Relaxed surfaces of Ga4BiAs3 (P-43m)

Miller indices refer to the conventional cell with roughly a = 5.9 Å. A slab's termination, or an adsorbate's site, needn't be the most stable one. Unless it was free, the lattice is the bulk crystal's, which may come from another functional.

A (110) slab (9 As, 3 Bi and 12 Ga atoms), relaxed in r2SCAN+rVV10 with the first 8 atoms held:
24
Lattice="5.7665 0 0 0 8.1551 0 0 0 24.7478" pbc="T T F"
Ga 1.508 4.078 11.308
As 2.883 2.039 11.401
As 2.883 6.116 11.401
Ga 1.508 0 11.495
As 0 0 13.44
Ga 4.259 1.945 13.44
Bi 0 4.078 13.44
Ga 4.259 6.21 13.44
As 3.101 2.145 7.099
As 3.101 6.01 7.099
Ga 2.072 0 7.628
Ga 1.756 4.078 7.726
Bi 0.004 0 9.278
Ga 4.214 2.148 9.305
Ga 4.214 6.008 9.305
As 5.73 4.078 9.364
As 2.849 1.997 15.464
As 2.849 6.158 15.464
Ga 1.368 0 15.56
Ga 1.515 4.078 15.649
Ga 4.689 2.081 17.043
Ga 4.689 6.074 17.043
As 0.117 4.078 17.685
Bi 0.229 0 18.083

A (100) slab (18 As, 6 Bi and 24 Ga atoms), relaxed in r2SCAN+rVV10:
48
Lattice="5.7665 0 0 0 11.5331 0 0 0 31.7596" pbc="T T F"
Bi 5.071 11.133 6.832
As 3.145 9.12 7.167
Ga 1.348 10.229 8.546
Ga 4.22 1.372 8.744
Ga 2.285 3.404 8.857
Ga 4.062 7.696 8.864
As 2.889 5.751 9.839
As 0.035 2.889 9.934
As 2.738 0.019 10.145
As 0.131 8.68 10.07
Ga 4.306 4.316 11.332
Ga 1.589 7.221 11.405
Ga 4.222 10.01 11.403
Ga 1.457 1.582 11.514
As 2.91 2.962 12.942
Bi 0.027 5.767 12.937
Bi 5.702 0.013 12.962
As 2.903 8.628 12.964
Ga 4.222 1.546 14.488
Ga 1.529 4.282 14.504
Ga 4.29 7.279 14.484
Ga 1.492 10.031 14.454
As 2.851 0.021 15.866
As 5.761 2.896 15.876
As 2.916 5.788 15.894
As 0.006 8.663 15.883
Ga 1.476 1.512 17.275
Ga 4.274 4.265 17.305
Ga 1.545 7.312 17.272
Ga 4.237 10.049 17.255
Bi 5.739 0 18.823
As 2.864 2.861 18.795
Bi 0.065 5.78 18.798
As 2.857 8.728 18.818
Ga 4.309 7.348 20.246
Ga 4.178 1.454 20.354
Ga 1.545 4.243 20.357
Ga 1.461 10.082 20.428
As 3.029 5.785 21.615
As 5.636 2.913 21.689
As 5.732 8.655 21.825
As 2.877 11.518 21.921
Ga 1.705 1.929 22.895
Ga 3.482 9.17 22.902
Ga 1.546 7.138 23.016
Ga 4.419 4.462 23.214
As 2.621 3.353 24.593
Bi 0.695 5.366 24.928

A (110) slab (15 As, 5 Bi and 20 Ga atoms), relaxed in r2SCAN+rVV10 with the first 16 atoms held:
40
Lattice="5.7665 0 0 0 8.1551 0 0 0 32.9029" pbc="T T F"
As 0 0 13.44
Ga 4.259 1.945 13.44
Bi 0 4.078 13.44
Ga 4.259 6.21 13.44
Ga 1.508 0 15.385
As 2.883 2.039 15.479
As 2.883 6.116 15.479
Ga 1.508 4.078 15.573
Bi 0 0 17.518
Ga 4.259 2.133 17.518
As 0 4.078 17.518
Ga 4.259 6.022 17.518
Ga 1.508 4.078 19.463
As 2.883 2.039 19.557
As 2.883 6.116 19.557
Ga 1.508 0 19.65
As 3.117 2.158 7.081
As 3.117 5.997 7.081
Ga 2.107 0 7.593
Ga 1.757 4.078 7.712
Bi 0.006 0 9.198
Ga 4.232 2.155 9.286
Ga 4.232 6 9.286
As 5.753 4.078 9.373
Ga 1.55 4.078 11.31
Ga 1.46 0 11.435
As 2.9 2.013 11.377
As 2.9 6.142 11.377
Ga 4.276 1.944 21.582
Ga 4.276 6.211 21.582
As 0.026 0 21.668
Bi 0.064 4.078 21.676
As 2.89 1.996 23.635
As 2.89 6.159 23.635
Ga 1.412 0 23.777
Ga 1.57 4.078 23.884
Ga 4.726 2.078 25.224
Ga 4.726 6.077 25.224
As 0.141 4.078 25.895
Bi 0.254 0 26.289
